Relaxed surfaces of SiZn2Cu2Cl2S2 (I-4m2)

Miller indices refer to the conventional cell with roughly a = 11.5 Å, c = 5.4 Å. A slab's termination, or an adsorbate's site, needn't be the most stable one. Unless it was free, the lattice is the bulk crystal's, which may come from another functional.

A (100) slab (8 Cl, 8 Cu, 8 S, 4 Si and 8 Zn atoms), relaxed in r2SCAN:
36
Lattice="5.415 0 0 0 11.5099 0 0 0 23.9745" pbc="T T F"
Cl 0.116 3.655 7.095
Cl 0.116 7.855 7.095
S 5.18 0 7.266
Zn 1.13 5.755 7.649
Cu 1.103 1.623 7.928
Cu 1.103 9.886 7.928
Zn 4.043 3.79 9.022
Zn 4.043 7.72 9.022
Si 4.114 0 9.078
Si 2.877 5.755 9.1
S 2.889 1.778 9.163
S 2.889 9.732 9.163
Cu 1.334 1.71 10.765
Cu 1.334 9.799 10.765
S 5.31 0 10.887
Zn 1.546 5.755 10.987
Cl 0.054 3.75 11.126
Cl 0.054 7.76 11.126
Cl 2.762 2.005 12.849
Cl 2.762 9.504 12.849
Zn 4.254 0 12.987
S 2.602 5.755 13.087
Cu 4.041 4.044 13.21
Cu 4.041 7.465 13.21
S 0.182 3.977 14.811
S 0.182 7.532 14.811
Si 0.17 0 14.875
Si 1.407 5.755 14.897
Zn 1.335 1.965 14.953
Zn 1.335 9.545 14.953
Cu 3.811 4.132 16.047
Cu 3.811 7.378 16.047
Zn 3.837 0 16.326
S 2.472 5.755 16.709
Cl 2.824 2.1 16.88
Cl 2.824 9.41 16.88

A (110) slab (8 Cl, 8 Cu, 8 S, 4 Si and 8 Zn atoms), relaxed in r2SCAN with the first 21 atoms held:
36
Lattice="5.415 0 0 2.7075 8.1387 0 0 0 31.5893" pbc="T T F"
Zn 3.98 1.345 11.3
Zn 4.143 6.793 11.3
Cu 1.354 4.069 11.667
Cl 0 0 12.839
S 2.842 2.817 12.772
S 5.28 5.322 12.772
Cu 1.354 1.713 14.024
Si 4.061 4.069 14.024
Cu 6.769 6.426 14.024
Cl 2.708 0 15.209
S 5.28 2.817 15.276
S 2.842 5.322 15.276
Cu 1.354 4.069 16.381
Zn 4.143 1.345 16.748
Zn 3.98 6.793 16.748
Si 0 0 18.093
Cl 2.708 2.885 18.093
Cl 5.415 5.254 18.093
Zn 1.272 1.345 19.439
Zn 6.85 6.793 19.439
Cu 4.061 4.069 19.806
Cl 0 0 7.1
Zn 1.099 1.126 8.81
Zn 7.023 7.013 8.81
Si 2.708 0 9.943
Cl 5.434 2.852 9.999
Cl 2.689 5.287 9.999
S 5.588 2.832 20.885
S 2.535 5.307 20.885
Cl 2.708 0 21.009
Cu 3.817 2.074 21.907
Cu 4.305 6.064 21.907
Si 1.354 4.069 22.259
S 2.413 2.703 23.498
S 5.71 5.436 23.498
Cu 4.061 4.069 23.629

A (310) slab (12 Cl, 12 Cu, 12 S, 6 Si and 12 Zn atoms), relaxed in r2SCAN with the first 26 atoms held:
54
Lattice="5.415 0 0 2.7075 18.1987 0 0 0 27.9273" pbc="T T F"
Si 4.061 1.82 11.47
Zn 1.435 7.881 11.485
Zn 4.143 13.957 11.455
S 2.842 3.5 12.03
Cl 5.415 9.86 12
Cl 2.708 15.849 12.23
Cu 4.061 17.911 12.524
Zn 3.98 5.475 12.688
Cu 6.769 11.685 13.002
S 5.28 1.26 13.15
Si 2.708 7.279 13.29
S 5.28 13.299 13.43
Cu 1.354 2.874 13.578
Zn 3.98 9.084 13.891
Cu 6.769 14.847 14.056
Cl 5.415 16.909 14.349
S 2.842 11.059 14.55
Cl 5.415 4.699 14.58
Zn 4.143 0.602 15.125
Zn 1.435 6.678 15.095
Si 4.061 12.739 15.11
Cl 2.708 2.58 15.64
S 2.842 14.419 15.67
Cl 5.415 8.57 15.87
Cu 6.769 10.631 16.164
Zn 3.98 16.394 16.328
Cl 2.697 13.314 7.075
Zn 3.812 15.062 8.113
Cl 2.758 17.189 8.404
Zn 7.014 13.075 9.115
Si 5.415 14.589 9.645
Cu 1.063 0.649 9.84
S 5.141 2.395 9.752
Zn 6.698 16.416 10.193
Cl 5.513 5.98 10.717
Cu 1.028 3.808 10.848
S 2.857 0.108 10.946
Cl 2.681 12.049 10.951
Cu 4.072 4.442 16.646
S 5.171 12.106 16.827
Cu 6.466 13.874 16.777
Si 0.095 0.061 16.915
S 2.567 6.045 17.032
Zn 1.301 1.874 17.62
Cu 4.34 7.183 17.595
Cl 5.455 15.596 18.145
S 5.612 3.851 18.155
Zn 6.503 17.707 18.294
Si 1.381 5.565 18.821
S 5.739 7.344 19.307
Cu 3.825 3.588 19.38
Cl 2.812 1.411 19.456
Cu 4.094 6.172 20.025
S 2.448 4.9 20.531
